Relaxed crystal structures

ZrTa3N6 (Ia-3), relaxed in r2SCAN:
{"group": "Ia-3", "cell": {"a": 9.843}, "sites": [["Zr", "8b", 0.25, 0.25, 0.25], ["Ta", "24d", 0.4663, 0, 0.25], ["N", "48e", 0.4003, 0.1492, 0.3799]]}

HfTa3N6 (Ia-3), relaxed in r2SCAN:
{"group": "Ia-3", "cell": {"a": 9.821}, "sites": [["Hf", "8b", 0.25, 0.25, 0.25], ["Ta", "24d", 0.4648, 0, 0.25], ["N", "48e", 0.3988, 0.1507, 0.3801]]}
